Relaxed structures: Cmc21 ZrGeTe4(010) on Fd-3m La2Zr2O7(110)

2 cells of ZrGeTe4(010) on 1 of La2Zr2O7(110), with [100] along [1-10]; the film is strained by −2.8% and −4.6% in the plane and +3.9% along its normal. The learned potential PET-MAD placed the film on the substrate, for up to three pairs of terminations. DFT then relaxed up to 6 Å on each side of the interface, with the rest of the substrate held and the rest of the film rigid, and the same atoms of each slab alone.

The interface (12 Ge, 20 La, 70 O, 48 Te and 32 Zr atoms), relaxed in r2SCAN+rVV10:
182
Lattice="7.6252 0 0 0 10.7837 0 0 0 57.6" pbc="T T F"
O 1.7 8.136 6.514
O 5.925 8.134 6.519
La 3.809 9.623 6.742
Zr 0 9.255 6.839
O 1.493 0.008 7.066
O 6.132 0.007 7.065
O 3.814 0.68 8.387
La 1.927 6.744 8.519
La 5.697 6.744 8.514
O 0 2.134 8.608
O 3.813 5.228 8.597
O 3.81 8.34 8.553
Zr 1.81 1.202 8.683
Zr 5.815 1.199 8.682
O 0 5.549 8.666
O 0.003 8.571 8.672
O 2.254 2.711 10.059
O 5.368 2.712 10.055
O 1.597 10.747 10.205
O 6.027 10.748 10.206
Zr 3.811 4.118 10.365
La 7.624 4.053 10.36
La 3.812 9.314 10.595
Zr 0 9.361 10.585
O 1.597 8.108 10.847
O 6.028 8.105 10.843
O 2.242 5.39 10.869
O 5.381 5.387 10.874
O 3.813 0 12.405
La 1.906 1.348 12.405
La 5.719 1.348 12.405
O 0 2.696 12.405
O 3.813 3.158 12.405
O 0 5.854 12.405
Zr 1.906 6.74 12.405
Zr 5.719 6.74 12.405
O 3.813 7.626 12.405
O 0 10.322 12.405
O 2.233 5.392 13.984
O 5.392 5.392 13.984
O 1.579 8.088 13.984
O 6.046 8.088 13.984
La 0 4.044 14.311
Zr 3.813 4.044 14.311
Zr 0 9.436 14.311
La 3.813 9.436 14.311
O 1.579 0 14.638
O 6.046 0 14.638
O 2.233 2.696 14.638
O 5.392 2.696 14.638
O 3.813 0.462 16.217
Zr 1.906 1.348 16.217
Zr 5.719 1.348 16.217
O 0 2.234 16.217
O 3.813 4.93 16.217
O 0 5.392 16.217
La 1.906 6.74 16.217
La 5.719 6.74 16.217
O 3.813 8.088 16.217
O 0 8.55 16.217
O 1.579 0 17.797
O 6.046 0 17.797
O 2.233 2.696 17.797
O 5.392 2.696 17.797
La 0 4.044 18.123
Zr 3.813 4.044 18.123
Zr 0 9.436 18.123
La 3.813 9.436 18.123
O 2.233 5.392 18.45
O 5.392 5.392 18.45
O 1.579 8.088 18.45
O 6.046 8.088 18.45
O 3.813 0 20.03
La 1.906 1.348 20.03
La 5.719 1.348 20.03
O 0 2.696 20.03
O 3.813 3.158 20.03
O 0 5.854 20.03
Zr 1.906 6.74 20.03
Zr 5.719 6.74 20.03
O 3.813 7.626 20.03
O 0 10.322 20.03
O 2.226 5.386 21.59
O 5.399 5.386 21.589
O 1.585 8.084 21.605
O 6.04 8.084 21.605
La 3.813 9.346 21.876
Zr 0 9.354 21.858
La 0 4.046 22.07
Zr 3.813 4.124 22.069
O 1.605 10.739 22.206
O 6.02 10.739 22.206
O 2.271 2.709 22.377
O 5.355 2.709 22.377
Zr 1.838 1.203 23.722
Zr 5.787 1.203 23.722
O 0 2.075 23.733
O 0 5.482 23.835
O 3.812 8.197 23.836
O 0 8.619 23.789
O 3.813 0.489 23.908
O 3.812 5.183 23.855
La 1.922 6.713 23.9
La 5.703 6.713 23.901
O 1.505 0.091 25.41
O 6.122 0.092 25.41
Zr 7.624 9.292 25.646
La 3.809 9.538 25.672
O 1.705 8.189 25.908
O 5.921 8.188 25.908
Te 1.9 2.899 26.654
Te 5.728 2.899 26.654
Te 1.913 5.382 27.853
Te 5.716 5.382 27.853
Te 0.001 0.288 28.415
Te 3.814 0.385 28.539
Zr 0.001 3.333 28.831
Zr 3.814 3.362 28.863
Te 0.001 7.877 30.087
Te 3.814 7.896 30.082
Ge 1.865 10.733 30.264
Ge 5.763 10.733 30.264
Ge 0.003 5.339 30.867
Ge 3.815 5.36 30.869
Te 1.892 2.522 30.959
Te 5.737 2.522 30.959
Zr 1.905 8.696 32.189
Zr 5.722 8.696 32.189
Te 1.909 5.7 32.695
Te 5.722 5.7 32.695
Te 0 10.773 33.049
Te 3.812 10.773 33.049
Te 0.002 8.392 34.42
Te 3.815 8.392 34.42
Te 0 2.998 35.069
Te 3.812 2.998 35.069
Te 0 5.382 36.44
Te 3.812 5.382 36.44
Te 1.907 0.299 36.791
Te 5.72 0.299 36.791
Zr 1.907 3.296 37.313
Zr 5.719 3.296 37.313
Te 1.907 7.882 38.523
Te 5.72 7.882 38.523
Ge 3.812 10.729 38.607
Ge 7.624 10.729 38.607
Ge 1.908 5.34 39.321
Ge 5.721 5.34 39.321
Te -0.001 2.488 39.409
Te 3.812 2.488 39.409
Zr 0.003 8.694 40.618
Zr 3.815 8.694 40.618
Te 0.003 5.7 41.136
Te 3.815 5.7 41.136
Te 1.906 10.773 41.49
Te 5.718 10.773 41.49
Te 1.908 8.392 42.861
Te 5.721 8.392 42.861
Te 1.906 2.998 43.511
Te 5.719 2.998 43.511
Te 1.906 5.382 44.881
Te 5.718 5.382 44.881
Te 0.001 0.299 45.232
Te 3.813 0.299 45.232
Zr 0 3.296 45.754
Zr 3.813 3.296 45.754
Te 0.005 7.843 46.954
Te 3.818 7.843 46.954
Ge 1.905 10.689 47.023
Ge 5.718 10.689 47.023
Te 1.903 2.446 47.826
Te 5.716 2.446 47.826
Ge -0.001 5.299 47.769
Ge 3.812 5.299 47.769
Zr 1.912 8.706 49.034
Zr 5.724 8.706 49.034
Te 1.905 5.658 49.576
Te 5.718 5.658 49.576
Te 0.004 0.008 49.93
Te 3.816 0.008 49.93
Te 0.007 8.36 51.221
Te 3.82 8.36 51.221

The strained slab of Cmc21 ZrGeTe4(010) alone (12 Ge, 48 Te and 12 Zr atoms), relaxed in r2SCAN+rVV10:
72
Lattice="7.6252 0 0 0 10.7837 0 0 0 38.4" pbc="T T F"
Te 1.909 2.966 6.92
Te 5.722 2.966 6.92
Te 1.909 5.376 8.216
Te 5.722 5.376 8.216
Te 0.001 0.258 8.563
Te 3.814 0.258 8.563
Zr 0.002 3.3 9.127
Zr 3.815 3.3 9.127
Te 0.002 7.848 10.329
Te 3.814 7.848 10.329
Ge 1.907 10.692 10.381
Ge 5.72 10.692 10.381
Ge 0.003 5.309 11.12
Ge 3.816 5.309 11.12
Te 1.909 2.444 11.205
Te 5.721 2.444 11.204
Zr 1.907 8.682 12.411
Zr 5.72 8.682 12.411
Te 1.909 5.678 12.925
Te 5.722 5.678 12.925
Te 0 10.751 13.279
Te 3.812 10.751 13.279
Te 0.002 8.37 14.65
Te 3.815 8.37 14.65
Te 0 2.976 15.3
Te 3.813 2.976 15.3
Te 0 5.36 16.67
Te 3.812 5.36 16.67
Te 1.907 0.277 17.021
Te 5.72 0.277 17.021
Zr 1.907 3.274 17.543
Zr 5.719 3.274 17.543
Te 1.907 7.86 18.753
Te 5.72 7.86 18.753
Ge 3.812 10.706 18.837
Ge 7.624 10.706 18.837
Te -0.001 2.466 19.639
Te 3.812 2.466 19.639
Ge 1.908 5.318 19.551
Ge 5.721 5.318 19.551
Zr 0.003 8.672 20.848
Zr 3.816 8.672 20.848
Te 0.003 5.678 21.366
Te 3.816 5.678 21.366
Te 1.906 10.751 21.72
Te 5.719 10.751 21.72
Te 1.908 8.37 23.091
Te 5.721 8.37 23.091
Te 1.906 2.976 23.741
Te 5.719 2.976 23.741
Te 1.906 5.36 25.111
Te 5.719 5.36 25.111
Te 0.001 0.277 25.462
Te 3.813 0.277 25.462
Zr 0 3.274 25.984
Zr 3.813 3.274 25.984
Te 0.005 7.821 27.184
Te 3.818 7.821 27.184
Ge 1.906 10.667 27.253
Ge 5.718 10.667 27.253
Ge -0.001 5.277 27.999
Ge 3.812 5.277 27.999
Te 1.904 2.424 28.056
Te 5.716 2.424 28.056
Zr 1.912 8.684 29.264
Zr 5.724 8.684 29.264
Te 1.905 5.636 29.806
Te 5.718 5.636 29.806
Te 0.004 10.77 30.16
Te 3.817 10.77 30.16
Te 0.007 8.338 31.451
Te 3.82 8.338 31.451
